Relaxed crystal structures

BaMg3O4 (P63/mmc), relaxed in r2SCAN:
{"group": "P6_3/mmc", "cell": {"a": 3.184, "c": 21.362}, "sites": [["Ba", "2c", "1/3", "2/3", 0.25], ["Mg", "2a", 0, 0, 0], ["Mg", "4f", "1/3", "2/3", 0.611], ["O", "4e", 0, 0, 0.1652], ["O", "4f", "1/3", "2/3", 0.0555]]}

BaMg3O4 (P4/nmm), relaxed in r2SCAN:
{"group": "P4/nmm", "origin": 1, "cell": {"a": 4.123, "c": 59.229}, "sites": [["Mg", "2a", 0, 0, 0], ["O", "2c", 0, 0.5, 0], ["O", "4f", 0, 0, 0.0359], ["Mg", "2c", 0, 0.5, 0.0359], ["Mg", "2c", 0.5, 0, 0.0359], ["Mg", "4f", 0, 0, 0.0719], ["O", "2c", 0, 0.5, 0.0719], ["O", "2c", 0.5, 0, 0.0719], ["O", "4f", 0, 0, 0.1078], ["Mg", "2c", 0, 0.5, 0.1078], ["Mg", "2c", 0.5, 0, 0.1078], ["Mg", "4f", 0, 0, 0.1437], ["O", "2c", 0, 0.5, 0.1437], ["O", "2c", 0.5, 0, 0.1437], ["O", "4f", 0, 0, 0.1797], ["Mg", "2c", 0, 0.5, 0.1794], ["Mg", "2c", 0.5, 0, 0.1799], ["Mg", "4f", 0, 0, 0.2158], ["O", "2c", 0, 0.5, 0.2156], ["O", "2c", 0.5, 0, 0.2153], ["O", "4f", 0, 0, 0.2544], ["Mg", "2c", 0, 0.5, 0.2485], ["Mg", "2c", 0.5, 0, 0.2609], ["Ba", "2c", 0, 0.5, 0.2975], ["O", "2c", 0.5, 0, 0.2977], ["Ba", "2c", 0.5, 0, 0.3413], ["O", "2c", 0, 0.5, 0.341], ["Ba", "2c", 0, 0.5, 0.3868], ["O", "2c", 0.5, 0, 0.3871], ["Ba", "2c", 0.5, 0, 0.4321], ["O", "2c", 0, 0.5, 0.4319], ["Ba", "2c", 0, 0.5, 0.4774], ["O", "2c", 0.5, 0, 0.4775]]}

BaMg3O4 (Cm), relaxed in r2SCAN:
{"group": "Im", "cell": {"a": 8.236, "b": 3.355, "c": 8.671, "beta": 81.75}, "sites": [["Ba", "2a", 0, 0, 0], ["Mg", "2a", 0.4991, 0, 0.1694], ["Mg", "2a", 0.889, 0, 0.3622], ["Mg", "2a", 0.7274, 0, 0.7751], ["O", "2a", 0.3086, 0, 0.3567], ["O", "2a", 0.6661, 0, 0.3096], ["O", "2a", 0.9072, 0, 0.5882], ["O", "2a", 0.4978, 0, 0.7607]]}

BaMg3O4 (P21/m), relaxed in r2SCAN:
{"group": "P2_1/m", "cell": {"a": 4.159, "b": 4.141, "c": 59.776, "beta": 91.6}, "sites": [["O", "2e", 0.0071, 0.25, 0.0177], ["O", "2e", 0.5071, 0.75, 0.0177], ["Mg", "2e", 0.0071, 0.75, 0.0177], ["Mg", "2e", 0.5071, 0.25, 0.0177], ["Mg", "2e", 0.0213, 0.25, 0.0532], ["Mg", "2e", 0.5213, 0.75, 0.0532], ["O", "2e", 0.0213, 0.75, 0.0532], ["O", "2e", 0.5213, 0.25, 0.0532], ["O", "2e", 0.0355, 0.25, 0.0887], ["O", "2e", 0.5355, 0.75, 0.0887], ["Mg", "2e", 0.0355, 0.75, 0.0887], ["Mg", "2e", 0.5355, 0.25, 0.0887], ["Mg", "2e", 0.0497, 0.25, 0.1241], ["Mg", "2e", 0.5496, 0.75, 0.1242], ["O", "2e", 0.0496, 0.75, 0.1241], ["O", "2e", 0.5497, 0.25, 0.1241], ["O", "2e", 0.064, 0.25, 0.1596], ["O", "2e", 0.5637, 0.75, 0.1596], ["Mg", "2e", 0.0638, 0.75, 0.1597], ["Mg", "2e", 0.564, 0.25, 0.1595], ["Mg", "2e", 0.0786, 0.25, 0.1948], ["Mg", "2e", 0.5776, 0.75, 0.1954], ["O", "2e", 0.0774, 0.75, 0.1951], ["O", "2e", 0.5787, 0.25, 0.1951], ["O", "2e", 0.0973, 0.25, 0.2343], ["O", "2e", 0.5896, 0.75, 0.2298], ["Mg", "2e", 0.0904, 0.75, 0.2348], ["Mg", "2e", 0.5933, 0.25, 0.2288], ["Mg", "2e", 0.1276, 0.25, 0.2698], ["O", "2e", 0.0817, 0.75, 0.2687], ["O", "2e", 0.2666, 0.25, 0.3015], ["Ba", "2e", 0.6369, 0.75, 0.3003], ["Ba", "2e", 0.1524, 0.25, 0.3448], ["O", "2e", 0.747, 0.75, 0.3448], ["O", "2e", 0.2676, 0.25, 0.3889], ["Ba", "2e", 0.6686, 0.75, 0.3889], ["Ba", "2e", 0.1886, 0.25, 0.4331], ["O", "2e", 0.7828, 0.75, 0.4332], ["O", "2e", 0.2954, 0.25, 0.4776], ["Ba", "2e", 0.7189, 0.75, 0.4776]]}

BaMg3O4 (Aem2), relaxed in r2SCAN:
{"group": "Aem2", "cell": {"a": 59.026, "b": 5.83, "c": 5.858}, "sites": [["Mg", "4a", 0, 0, 0], ["O", "4c", 0, 0.25, 0.25], ["O", "8d", 0.036, 0, 0], ["Mg", "4c", 0.036, 0.25, 0.25], ["Mg", "4c", 0.036, 0.25, 0.75], ["Mg", "8d", 0.072, 0, 0], ["O", "4c", 0.072, 0.25, 0.25], ["O", "4c", 0.072, 0.25, 0.75], ["O", "8d", 0.108, 0, 0], ["Mg", "4c", 0.108, 0.25, 0.25], ["Mg", "4c", 0.108, 0.25, 0.75], ["Mg", "8d", 0.144, 0, 0], ["O", "4c", 0.144, 0.25, 0.25], ["O", "4c", 0.144, 0.25, 0.7499], ["O", "8d", 0.1801, 0.0001, -0.0001], ["Mg", "4c", 0.1798, 0.25, 0.25], ["Mg", "4c", 0.1802, 0.25, 0.7499], ["Mg", "8d", 0.2163, 0.0004, 0], ["O", "4c", 0.216, 0.25, 0.2502], ["O", "4c", 0.2158, 0.25, 0.7496], ["O", "8d", 0.2547, 0.001, -0.0003], ["Mg", "4c", 0.249, 0.25, 0.2519], ["Mg", "4c", 0.261, 0.25, 0.7466], ["Ba", "4c", 0.298, 0.25, 0.205], ["O", "4c", 0.2981, 0.25, 0.753], ["Ba", "4c", 0.3418, 0.25, 0.6993], ["O", "4c", 0.3416, 0.25, 0.2322], ["Ba", "4c", 0.3872, 0.25, 0.1981], ["O", "4c", 0.3873, 0.25, 0.7488], ["Ba", "4c", 0.4323, 0.25, 0.6971], ["O", "4c", 0.4323, 0.25, 0.2443], ["Ba", "4c", 0.4774, 0.25, 0.1972], ["O", "4c", 0.4775, 0.25, 0.746]]}

BaMg3O4 (Pmn21), relaxed in r2SCAN:
{"group": "Pmn2_1", "cell": {"a": 4.138, "b": 58.848, "c": 4.143}, "sites": [["Ba", "2a", 0, 0.0225, 0], ["Ba", "2a", 0, 0.1124, 0.0014], ["Ba", "2a", 0, 0.2014, 0.0168], ["Ba", "2a", 0, 0.8423, 0.0047], ["Ba", "2a", 0, 0.9326, 0.0001], ["Mg", "2a", 0, 0.2506, 0.1016], ["Mg", "2a", 0, 0.2834, 0.5987], ["Mg", "2a", 0, 0.3199, 0.0981], ["Mg", "2a", 0, 0.3557, 0.598], ["Mg", "2a", 0, 0.3918, 0.098], ["Mg", "2a", 0, 0.4279, 0.598], ["Mg", "2a", 0, 0.4639, 0.098], ["Mg", "2a", 0, 0.5, 0.598], ["Mg", "2a", 0, 0.5361, 0.098], ["Mg", "2a", 0, 0.5721, 0.598], ["Mg", "2a", 0, 0.6082, 0.0979], ["Mg", "2a", 0, 0.6443, 0.5979], ["Mg", "2a", 0, 0.6805, 0.0978], ["Mg", "2a", 0, 0.7166, 0.5974], ["Mg", "2a", 0, 0.7612, 0.0925], ["O", "2a", 0, 0.0675, 0.0963], ["O", "2a", 0, 0.1578, 0.076], ["O", "2a", 0, 0.2449, 0.5992], ["O", "2a", 0, 0.2837, 0.0984], ["O", "2a", 0, 0.3196, 0.5981], ["O", "2a", 0, 0.3557, 0.098], ["O", "2a", 0, 0.3918, 0.5979], ["O", "2a", 0, 0.4279, 0.0979], ["O", "2a", 0, 0.4639, 0.5979], ["O", "2a", 0, 0.5, 0.0979], ["O", "2a", 0, 0.5361, 0.5979], ["O", "2a", 0, 0.5721, 0.0979], ["O", "2a", 0, 0.6082, 0.5979], ["O", "2a", 0, 0.6443, 0.0979], ["O", "2a", 0, 0.6804, 0.5978], ["O", "2a", 0, 0.7162, 0.0975], ["O", "2a", 0, 0.755, 0.5959], ["O", "2a", 0, 0.7986, 0.105], ["O", "2a", 0, 0.8876, 0.099], ["O", "2a", 0, 0.9775, 0.0972]]}

BaMg3O4 (P4/nmm), relaxed in r2SCAN:
{"group": "P4/nmm", "origin": 1, "cell": {"a": 4.008, "c": 12.686}, "sites": [["Mg", "2a", 0, 0, 0], ["O", "2c", 0, 0.5, 0.0098], ["O", "4f", 0, 0, 0.1952], ["Mg", "2c", 0, 0.5, 0.1639], ["Mg", "2c", 0.5, 0, 0.2317], ["Ba", "2c", 0, 0.5, 0.3964], ["O", "2c", 0.5, 0, 0.4002]]}

BaMg3O4 (Pmmn), relaxed in r2SCAN:
{"group": "Pmmn", "origin": 2, "cell": {"a": 3.56, "b": 4.186, "c": 27.193}, "sites": [["Ba", "2a", 0.25, 0.25, 0.0976], ["Ba", "2a", 0.25, 0.25, 0.7085], ["Mg", "2a", 0.25, 0.25, 0.2182], ["Mg", "2a", 0.25, 0.25, 0.3693], ["Mg", "2a", 0.25, 0.25, 0.5897], ["Mg", "2a", 0.25, 0.25, 0.8282], ["Mg", "2a", 0.25, 0.25, 0.977], ["Mg", "2b", 0.25, 0.75, 0.5185], ["O", "2a", 0.25, 0.25, 0.2931], ["O", "2a", 0.25, 0.25, 0.5166], ["O", "2a", 0.25, 0.25, 0.9025], ["O", "2b", 0.25, 0.75, 0.2083], ["O", "2b", 0.25, 0.75, 0.374], ["O", "2b", 0.25, 0.75, 0.5936], ["O", "2b", 0.25, 0.75, 0.8184], ["O", "2b", 0.25, 0.75, 0.9863]]}
